Relaxed structures from a DFT study of interstitial Co at the 30° Shockley partial in Si (Fd-3m)

They can include metastable forms and reference structures, such as a clean host or a free molecule. Learned potentials proposed many of the starting structures, and made any amorphous part.

The defect in the dipole's cell (CoSi576, charge -1), relaxed in r2SCAN:
577
Lattice="20.5541 -18.8822 0.9265 19.5229 18.8822 -0.7957 0 0 15.3992" pbc="T T T"
Si 11.992 9.035 -0.32
Si 27.568 9.821 -0.267
Si 16.5 5.888 -0.151
Si 25.384 6.668 -0.179
Si 25.363 9.017 -0.185
Si 14.237 9.803 -0.194
Si 14.266 12.166 -0.169
Si 16.551 3.532 -0.087
Si 23.228 3.528 -0.077
Si 23.174 5.881 -0.127
Si 18.726 6.667 -0.123
Si 18.707 9.024 -0.137
Si 20.931 9.806 -0.133
Si 20.94 12.163 -0.103
Si 23.16 12.949 -0.13
Si 16.506 12.952 -0.108
Si 23.195 15.306 -0.063
Si 21.02 2.74 -0.049
Si 16.581 15.311 -0.026
Si 18.816 16.106 -0.004
Si 12.379 -0.411 0.139
Si 18.915 -0.398 0.079
Si 14.55 0.39 0.066
Si 21.12 0.386 0.056
Si 25.76 -2.744 0.239
Si 12.421 -2.779 0.265
Si 28.093 -6.655 0.398
Si 10.289 -6.036 0.435
Si 10.284 -3.728 0.436
Si 30.342 -3.462 0.448
Si 30.334 -5.844 0.516
Si 8.049 -6.729 0.555
Si 5.878 -2.773 0.672
Si 32.61 -2.72 0.823
Si 5.952 -0.392 0.849
Si 3.787 0.41 0.942
Si 39.554 -0.407 1.073
Si 37.363 0.398 1.123
Si 4.063 2.765 1.163
Si 6.331 3.531 1.243
Si 32.826 -0.376 1.281
Si 6.377 5.896 1.318
Si 33.114 3.612 1.438
Si 33.131 5.948 1.482
Si 8.626 6.651 1.517
Si 30.906 2.869 1.644
Si 28.702 6.712 1.602
Si 28.688 9.051 1.629
Si 10.879 9.837 1.584
Si 9.185 -0.624 1.717
Si 10.949 2.695 1.679
Si 13.136 5.881 1.68
Si 26.504 5.896 1.736
Si 15.36 9.024 1.743
Si 24.254 9.799 1.749
Si 24.35 2.744 1.849
Si 13.173 3.518 1.761
Si 26.548 3.544 1.782
Si 19.843 5.88 1.81
Si 15.369 6.664 1.761
Si 22.06 6.663 1.798
Si 22.038 9.016 1.788
Si 17.591 9.808 1.787
Si 24.255 12.148 1.776
Si 17.61 12.167 1.818
Si 19.84 12.952 1.834
Si 28.834 -0.383 1.936
Si 24.474 0.39 1.934
Si 17.679 2.743 1.861
Si 19.897 3.526 1.865
Si 19.897 15.309 1.911
Si 22.119 16.107 1.89
Si 15.595 -0.4 2.04
Si 22.27 -0.4 1.975
Si 11.245 0.368 2.036
Si 17.801 0.391 2
Si 17.965 -16.115 2.098
Si 20.19 -15.319 2.081
Si 20.177 -3.535 2.11
Si 15.723 -2.754 2.126
Si 22.394 -2.753 2.112
Si 20.24 -12.961 2.151
Si 15.821 -12.158 2.205
Si 22.469 -12.177 2.167
Si 15.821 -9.809 2.23
Si 22.488 -9.817 2.196
Si 18.037 -9.026 2.192
Si 24.72 -9.037 2.242
Si 18.016 -6.673 2.179
Si 24.712 -6.675 2.219
Si 13.57 -5.907 2.242
Si 20.233 -5.89 2.167
Si 13.526 -3.553 2.191
Si 26.908 -3.523 2.206
Si 11.387 -9.067 2.348
Si 26.944 -5.887 2.296
Si 9.17 -2.884 2.328
Si 29.138 -2.709 2.293
Si 30.894 0.609 2.26
Si 29.202 -9.849 2.401
Si 11.375 -6.729 2.371
Si 31.456 -6.666 2.471
Si 6.943 -5.956 2.499
Si 6.962 -3.618 2.546
Si 33.704 -5.905 2.667
Si 33.748 -3.537 2.738
Si 7.256 0.366 2.698
Si 36.018 -2.775 2.824
Si 2.719 -0.406 2.862
Si 0.53 0.399 2.915
Si 36.291 -0.418 3.042
Si 34.124 0.379 3.133
Si 7.476 2.707 3.151
Si 34.198 2.761 3.311
Si 32.026 6.717 3.426
Si 9.747 3.434 3.536
Si 29.792 3.713 3.535
Si 9.753 5.826 3.477
Si 29.786 6.023 3.54
Si 11.995 9.027 3.537
Si 11.989 6.648 3.58
Si 27.582 9.811 3.581
Si 14.317 2.737 3.728
Si 27.652 2.767 3.707
Si 16.495 5.881 3.702
Si 23.182 5.882 3.721
Si 18.722 6.664 3.728
Si 25.393 6.675 3.668
Si 18.707 9.021 3.713
Si 25.368 9.024 3.664
Si 14.233 9.814 3.653
Si 20.932 9.806 3.717
Si 14.253 12.184 3.68
Si 20.947 12.164 3.746
Si 16.497 12.954 3.746
Si 23.169 12.951 3.718
Si 27.699 0.398 3.832
Si 21.025 2.742 3.798
Si 16.544 3.524 3.767
Si 23.233 3.529 3.771
Si 16.548 15.314 3.826
Si 23.22 15.309 3.784
Si 18.79 16.106 3.846
Si 18.953 -0.396 3.917
Si 25.524 -0.398 3.906
Si 14.437 0.387 3.947
Si 21.157 0.389 3.895
Si 21.276 -16.115 3.998
Si 16.882 -15.316 4.047
Si 23.518 -15.32 4.023
Si 16.845 -3.539 4.05
Si 19.051 -2.75 4.022
Si 12.225 -0.428 4.046
Si 16.916 -12.959 4.112
Si 23.576 -12.961 4.096
Si 19.136 -12.172 4.085
Si 19.145 -9.815 4.114
Si 21.369 -9.033 4.117
Si 21.351 -6.676 4.101
Si 16.902 -5.892 4.104
Si 23.577 -5.897 4.128
Si 23.525 -3.54 4.058
Si 12.415 -2.775 4.122
Si 25.746 -2.746 4.093
Si 25.818 -12.185 4.161
Si 12.507 -9.834 4.245
Si 25.845 -9.818 4.182
Si 14.712 -9.029 4.164
Si 14.692 -6.68 4.155
Si 28.094 -6.656 4.249
Si 28.085 -9.037 4.298
Si 10.245 -5.916 4.293
Si 10.225 -3.555 4.3
Si 30.345 -3.45 4.282
Si 8.046 -6.726 4.406
Si 30.334 -5.839 4.352
Si 5.922 -2.792 4.516
Si 6.132 -0.43 4.638
Si 32.632 -2.736 4.663
Si 3.925 0.392 4.747
Si 30.935 0.609 4.718
Si 32.988 -0.404 5.034
Si 39.496 -0.407 4.959
Si 37.303 0.394 5.024
Si 4.083 2.756 5.004
Si 6.346 3.521 5.077
Si 6.385 5.889 5.16
Si 33.133 3.61 5.257
Si 33.139 5.947 5.325
Si 30.931 2.864 5.367
Si 8.631 6.649 5.363
Si 10.876 9.844 5.431
Si 10.921 2.681 5.545
Si 13.127 5.869 5.536
Si 28.694 6.726 5.5
Si 28.686 9.061 5.502
Si 13.158 3.502 5.617
Si 26.541 3.546 5.632
Si 26.498 5.899 5.59
Si 15.362 6.66 5.61
Si 22.062 6.663 5.645
Si 15.356 9.023 5.588
Si 22.038 9.016 5.637
Si 17.59 9.805 5.635
Si 24.253 9.798 5.599
Si 24.251 12.146 5.631
Si 28.983 -0.356 5.689
Si 17.684 2.744 5.708
Si 24.343 2.746 5.704
Si 19.9 3.527 5.713
Si 19.845 5.881 5.658
Si 17.611 12.164 5.664
Si 19.842 12.952 5.679
Si 19.897 15.31 5.749
Si 22.125 16.107 5.727
Si 15.63 -0.4 5.845
Si 17.825 0.391 5.822
Si 24.441 0.392 5.826
Si 20.181 -15.319 5.937
Si 22.245 -0.401 5.85
Si 17.954 -16.117 5.957
Si 20.235 -12.961 6.004
Si 22.465 -12.173 6.02
Si 22.487 -9.813 6.046
Si 18.037 -9.026 6.043
Si 18.013 -6.673 6.032
Si 20.23 -5.891 6.02
Si 13.533 -3.556 6.041
Si 20.169 -3.536 5.959
Si 15.73 -2.754 5.969
Si 22.382 -2.754 5.96
Si 11.088 0.349 5.987
Si 15.825 -12.156 6.051
Si 15.822 -9.807 6.08
Si 24.721 -9.032 6.094
Si 24.715 -6.668 6.069
Si 13.576 -5.909 6.085
Si 26.95 -5.877 6.144
Si 26.914 -3.508 6.054
Si 29.152 -2.69 6.123
Si 11.387 -9.068 6.175
Si 11.379 -6.731 6.173
Si 29.202 -9.85 6.251
Si 31.444 -6.655 6.322
Si 9.145 -2.874 6.307
Si 6.938 -5.961 6.355
Si 6.946 -3.623 6.427
Si 33.692 -5.898 6.526
Si 33.726 -3.529 6.614
Si 35.993 -2.768 6.687
Si 2.777 -0.405 6.659
Si 0.583 0.398 6.727
Si 7.091 0.395 6.652
Si 36.16 -0.403 6.936
Si 9.141 -0.621 6.962
Si 33.955 0.415 7.046
Si 7.448 2.725 7.022
Si 34.158 2.779 7.169
Si 9.745 5.833 7.332
Si 32.03 6.714 7.273
Si 9.732 3.444 7.393
Si 29.844 3.558 7.363
Si 29.826 5.913 7.378
Si 11.984 6.654 7.43
Si 11.99 9.035 7.386
Si 27.568 9.822 7.435
Si 27.657 2.767 7.55
Si 16.5 5.888 7.549
Si 25.383 6.672 7.52
Si 25.362 9.02 7.514
Si 14.233 9.811 7.5
Si 14.258 12.177 7.526
Si 27.846 0.42 7.632
Si 14.331 2.737 7.575
Si 16.551 3.532 7.614
Si 23.227 3.529 7.624
Si 23.173 5.882 7.573
Si 18.726 6.667 7.577
Si 18.707 9.024 7.564
Si 20.931 9.806 7.567
Si 20.94 12.163 7.597
Si 23.16 12.949 7.57
Si 16.501 12.953 7.589
Si 23.195 15.306 7.637
Si 25.631 -0.392 7.723
Si 21.019 2.74 7.65
Si 16.56 15.312 7.668
Si 18.801 16.106 7.687
Si 21.287 -16.116 7.842
Si 12.379 -0.411 7.84
Si 18.912 -0.398 7.778
Si 14.551 0.389 7.767
Si 21.116 0.385 7.756
Si 16.86 -15.32 7.901
Si 23.528 -15.323 7.863
Si 23.58 -12.964 7.94
Si 19.13 -12.175 7.937
Si 16.84 -3.537 7.903
Si 23.518 -3.534 7.9
Si 19.048 -2.751 7.876
Si 25.736 -2.743 7.932
Si 16.907 -12.962 7.964
Si 25.823 -12.192 8.005
Si 19.145 -9.817 7.964
Si 25.845 -9.822 8.03
Si 14.707 -9.034 8.015
Si 21.369 -9.032 7.968
Si 14.682 -6.684 8.008
Si 21.355 -6.675 7.951
Si 16.893 -5.891 7.956
Si 23.58 -5.892 7.978
Si 12.422 -2.779 7.966
Si 12.494 -9.822 8.095
Si 28.083 -9.037 8.147
Si 28.087 -6.656 8.102
Si 10.289 -6.036 8.136
Si 10.285 -3.727 8.137
Si 30.313 -3.442 8.129
Si 30.323 -5.832 8.208
Si 8.049 -6.728 8.256
Si 5.879 -2.774 8.372
Si 32.581 -2.718 8.534
Si 5.951 -0.392 8.55
Si 3.787 0.409 8.643
Si 39.546 -0.408 8.772
Si 37.354 0.394 8.829
Si 4.063 2.765 8.864
Si 6.331 3.532 8.943
Si 32.827 -0.381 8.978
Si 6.377 5.897 9.019
Si 33.115 3.602 9.137
Si 33.134 5.941 9.18
Si 8.626 6.653 9.217
Si 30.9 2.885 9.325
Si 28.702 6.713 9.309
Si 28.689 9.051 9.331
Si 10.873 9.854 9.282
Si 9.185 -0.624 9.418
Si 10.949 2.695 9.38
Si 13.136 5.882 9.381
Si 26.504 5.898 9.432
Si 15.357 9.031 9.439
Si 24.35 2.745 9.547
Si 13.173 3.518 9.461
Si 26.547 3.548 9.481
Si 19.843 5.88 9.51
Si 15.368 6.669 9.459
Si 22.061 6.663 9.499
Si 22.038 9.016 9.488
Si 17.59 9.811 9.485
Si 24.255 9.798 9.45
Si 24.255 12.147 9.476
Si 17.606 12.17 9.517
Si 19.837 12.954 9.531
Si 28.829 -0.382 9.631
Si 24.474 0.391 9.633
Si 17.68 2.743 9.561
Si 19.898 3.525 9.566
Si 19.888 15.311 9.604
Si 22.113 16.107 9.586
Si 15.597 -0.4 9.74
Si 22.271 -0.4 9.67
Si 11.246 0.368 9.736
Si 17.802 0.391 9.701
Si 17.959 -16.118 9.8
Si 20.185 -15.321 9.781
Si 20.18 -3.535 9.81
Si 15.725 -2.754 9.827
Si 22.397 -2.752 9.814
Si 20.238 -12.964 9.851
Si 15.82 -12.159 9.905
Si 22.467 -12.179 9.867
Si 15.822 -9.81 9.929
Si 22.486 -9.819 9.896
Si 18.037 -9.026 9.892
Si 24.717 -9.039 9.943
Si 18.016 -6.673 9.878
Si 24.709 -6.677 9.92
Si 13.571 -5.906 9.942
Si 20.234 -5.89 9.868
Si 13.527 -3.553 9.892
Si 26.872 -3.525 9.888
Si 30.894 0.628 9.904
Si 11.388 -9.067 10.049
Si 26.939 -5.887 9.999
Si 9.17 -2.884 10.028
Si 29.081 -2.714 9.959
Si 29.201 -9.846 10.102
Si 11.376 -6.729 10.071
Si 31.443 -6.641 10.18
Si 6.943 -5.957 10.2
Si 6.962 -3.619 10.247
Si 33.697 -5.899 10.364
Si 33.731 -3.536 10.442
Si 7.256 0.366 10.398
Si 36.005 -2.775 10.523
Si 2.715 -0.406 10.561
Si 0.523 0.398 10.616
Si 36.268 -0.419 10.743
Si 34.089 0.357 10.863
Si 7.477 2.708 10.851
Si 34.186 2.744 11.017
Si 32.028 6.712 11.124
Si 9.747 3.436 11.236
Si 29.799 3.7 11.241
Si 9.753 5.828 11.176
Si 29.791 6.01 11.242
Si 11.992 9.036 11.232
Si 11.988 6.654 11.278
Si 27.583 9.807 11.284
Si 14.317 2.737 11.427
Si 27.652 2.768 11.401
Si 16.495 5.884 11.4
Si 23.184 5.881 11.421
Si 18.722 6.665 11.427
Si 25.395 6.672 11.37
Si 18.706 9.023 11.412
Si 25.369 9.022 11.364
Si 14.231 9.818 11.351
Si 20.931 9.807 11.416
Si 14.253 12.187 11.379
Si 20.945 12.165 11.444
Si 16.496 12.957 11.445
Si 23.168 12.951 11.417
Si 27.707 0.408 11.532
Si 21.028 2.741 11.498
Si 16.544 3.526 11.465
Si 23.237 3.527 11.472
Si 16.547 15.317 11.523
Si 23.216 15.309 11.481
Si 18.787 16.106 11.542
Si 18.957 -0.396 11.617
Si 25.531 -0.391 11.599
Si 14.438 0.387 11.647
Si 21.162 0.388 11.595
Si 21.273 -16.116 11.698
Si 16.869 -15.322 11.746
Si 23.515 -15.321 11.722
Si 19.057 -2.75 11.724
Si 12.226 -0.428 11.746
Si 16.913 -12.964 11.812
Si 23.575 -12.962 11.795
Si 19.133 -12.175 11.785
Si 19.144 -9.817 11.814
Si 21.368 -9.033 11.817
Si 21.352 -6.675 11.802
Si 16.903 -5.892 11.804
Si 23.578 -5.895 11.83
Si 16.849 -3.539 11.751
Si 23.532 -3.537 11.763
Si 12.415 -2.775 11.822
Si 25.752 -2.738 11.794
Si 25.817 -12.184 11.86
Si 12.509 -9.839 11.944
Si 25.845 -9.816 11.882
Si 14.713 -9.03 11.864
Si 14.693 -6.681 11.855
Si 30.295 -3.412 11.917
Si 28.083 -9.028 11.996
Si 28.104 -6.646 11.952
Si 10.245 -5.916 11.993
Si 10.225 -3.555 12
Si 8.046 -6.728 12.107
Si 30.331 -5.784 12.062
Si 5.919 -2.792 12.214
Si 6.131 -0.429 12.337
Si 30.921 0.603 12.316
Si 32.692 -2.778 12.398
Si 3.923 0.392 12.446
Si 39.486 -0.407 12.66
Si 37.29 0.393 12.725
Si 4.082 2.757 12.702
Si 32.989 -0.438 12.779
Si 6.345 3.522 12.776
Si 6.386 5.891 12.859
Co 30.913 -1.515 13
Si 33.121 3.602 12.96
Si 33.138 5.94 13.024
Si 30.931 2.817 13.069
Si 8.631 6.653 13.062
Si 10.876 9.857 13.127
Si 10.921 2.682 13.244
Si 13.126 5.871 13.233
Si 28.7 6.714 13.203
Si 28.689 9.051 13.204
Si 13.158 3.503 13.315
Si 26.547 3.541 13.333
Si 26.502 5.893 13.292
Si 15.361 6.662 13.308
Si 22.063 6.662 13.345
Si 15.355 9.025 13.286
Si 22.038 9.015 13.336
Si 17.59 9.805 13.334
Si 24.253 9.796 13.299
Si 24.25 12.145 13.33
Si 28.95 -0.351 13.389
Si 17.685 2.745 13.407
Si 24.348 2.743 13.406
Si 19.901 3.527 13.412
Si 19.846 5.881 13.357
Si 17.612 12.165 13.363
Si 19.842 12.952 13.378
Si 19.896 15.311 13.447
Si 22.124 16.107 13.425
Si 15.632 -0.4 13.545
Si 17.828 0.392 13.522
Si 24.45 0.389 13.526
Si 20.177 -15.32 13.636
Si 22.252 -0.401 13.551
Si 17.948 -16.119 13.656
Si 20.234 -12.962 13.704
Si 15.823 -12.158 13.75
Si 22.464 -12.173 13.72
Si 22.487 -9.814 13.746
Si 18.037 -9.026 13.743
Si 18.015 -6.673 13.732
Si 20.231 -5.89 13.72
Si 13.534 -3.557 13.74
Si 20.177 -3.536 13.662
Si 15.73 -2.754 13.668
Si 22.393 -2.754 13.667
Si 11.088 0.349 13.686
Si 15.823 -9.809 13.779
Si 24.72 -9.031 13.793
Si 24.72 -6.668 13.77
Si 13.576 -5.91 13.784
Si 26.952 -5.869 13.841
Si 26.933 -3.498 13.753
Si 29.203 -9.845 13.947
Si 11.388 -9.071 13.873
Si 11.379 -6.734 13.872
Si 29.153 -2.715 13.866
Si 31.451 -6.639 14.017
Si 9.143 -2.874 14.006
Si 6.937 -5.96 14.054
Si 6.944 -3.623 14.125
Si 33.706 -5.907 14.237
Si 33.783 -3.547 14.328
Si 36.021 -2.766 14.4
Si 2.777 -0.404 14.357
Si 0.583 0.398 14.423
Si 7.091 0.395 14.351
Si 36.148 -0.397 14.643
Si 9.141 -0.621 14.66
Si 7.448 2.726 14.721
Si 33.946 0.443 14.751
Si 34.162 2.796 14.875
Si 9.745 5.834 15.029
Si 32.029 6.711 14.97
Si 9.732 3.445 15.091
Si 29.848 3.526 15.067
Si 29.832 5.891 15.081
Si 11.984 6.654 15.127
Si 27.848 0.406 15.328
Si 14.33 2.737 15.273
Si 27.657 2.754 15.255
Si 25.636 -0.394 15.432
Si 21.287 -16.115 15.54
Si 16.864 -15.313 15.602
Si 23.527 -15.323 15.562
Si 23.581 -12.963 15.638
Si 19.132 -12.171 15.637
Si 16.84 -3.538 15.602
Si 23.534 -3.533 15.609
Si 19.048 -2.751 15.575
Si 16.911 -12.957 15.663
Si 25.823 -12.191 15.704
Si 19.147 -9.815 15.664
Si 25.847 -9.821 15.728
Si 14.706 -9.035 15.714
Si 21.37 -9.03 15.668
Si 14.682 -6.685 15.708
Si 21.357 -6.673 15.651
Si 16.892 -5.892 15.655
Si 23.583 -5.891 15.677
Si 12.493 -9.824 15.794
Si 28.085 -9.035 15.845
